Relaxed surfaces of ZrTi2Ga4 (I4/mmm)

Miller indices refer to the conventional cell with roughly a = 6.5 Å, c = 5.4 Å. A slab's termination, or an adsorbate's site, needn't be the most stable one. Unless it was free, the lattice is the bulk crystal's, which may come from another functional.

A (101) slab with O added as an adsorbate (24 Ga, 1 O, 12 Ti and 6 Zr atoms), relaxed in r2SCAN with the first 22 atoms held:
43
Lattice="3.9741 5.1738 0 -6.7357 5.1738 0 0 0 25.9033" pbc="T T F"
Ga -1.354 3.546 6.335
Ga -5.156 5.567 6.335
Ga 0.199 5.567 6.335
Ga -2.734 8.72 6.335
Ti -1.2 0.922 6.481
Ti -2.581 6.096 6.481
Zr -3.966 3.046 7.429
Zr 1.389 3.046 7.429
Ti -6.694 5.142 8.618
Ti -1.339 5.142 8.618
Ga -1.036 2.42 8.775
Ga -3.987 5.551 8.775
Ga 1.368 5.551 8.775
Ga -2.417 7.594 8.775
Ga -2.597 3.586 10.429
Ga -5.516 6.758 10.429
Ga -0.161 6.758 10.429
Ga -3.978 8.76 10.429
Ti -5.281 4.056 10.671
Ti 0.074 4.056 10.671
Zr -1.212 0.931 11.702
Zr -2.593 6.105 11.702
Ti -3.893 2.996 12.726
Ti 1.468 3.003 12.737
Ga -1.236 3.449 12.941
Ga 0.303 5.475 12.944
Ga -5.048 5.477 12.969
Ga -2.588 8.619 12.975
Ga -2.781 4.627 14.606
Ga 2.604 4.632 14.59
Ga -1.25 6.678 14.58
Ga 0.167 1.55 14.655
Ti 1.472 7.049 14.789
Ti -3.898 7.1 14.801
Zr -5.205 4.045 15.881
Zr 0.312 4.04 16.19
Ti -2.646 6.005 16.945
Ga -2.399 3.444 17.038
Ti 2.737 5.985 16.961
Ga -0.177 6.784 16.989
Ga -5.364 6.559 17.133
Ga -3.582 8.456 17.21
O 1.724 4.585 17.684

A (101) slab (24 Ga, 12 Ti and 6 Zr atoms), relaxed in r2SCAN with the first 22 atoms held:
42
Lattice="3.9741 5.1738 0 -6.7357 5.1738 0 0 0 25.9033" pbc="T T F"
Ga -1.354 3.546 6.335
Ga -5.156 5.567 6.335
Ga 0.199 5.567 6.335
Ga -2.734 8.72 6.335
Ti -1.2 0.922 6.481
Ti -2.581 6.096 6.481
Zr -3.966 3.046 7.429
Zr 1.389 3.046 7.429
Ti -6.694 5.142 8.618
Ti -1.339 5.142 8.618
Ga -1.036 2.42 8.775
Ga -3.987 5.551 8.775
Ga 1.368 5.551 8.775
Ga -2.417 7.594 8.775
Ga -2.597 3.586 10.429
Ga -5.516 6.758 10.429
Ga -0.161 6.758 10.429
Ga -3.978 8.76 10.429
Ti -5.281 4.056 10.671
Ti 0.074 4.056 10.671
Zr -1.212 0.931 11.702
Zr -2.593 6.105 11.702
Ti -3.879 2.982 12.736
Ti 1.476 2.983 12.734
Ga -1.209 3.45 12.973
Ga -5.028 5.456 12.971
Ga 0.328 5.454 12.971
Ga -2.59 8.625 12.972
Ga 0.182 1.488 14.63
Ga -2.765 4.614 14.632
Ga 2.587 4.616 14.629
Ga -1.198 6.657 14.63
Ti -2.467 1.894 14.783
Ti -3.846 7.068 14.783
Zr -5.193 3.99 15.972
Zr 0.161 3.993 15.975
Ti -1.22 0.937 16.923
Ti -2.603 6.116 16.923
Ga -2.448 3.489 17.072
Ga -5.38 6.642 17.063
Ga -0.026 6.644 17.071
Ga -3.829 8.661 17.066
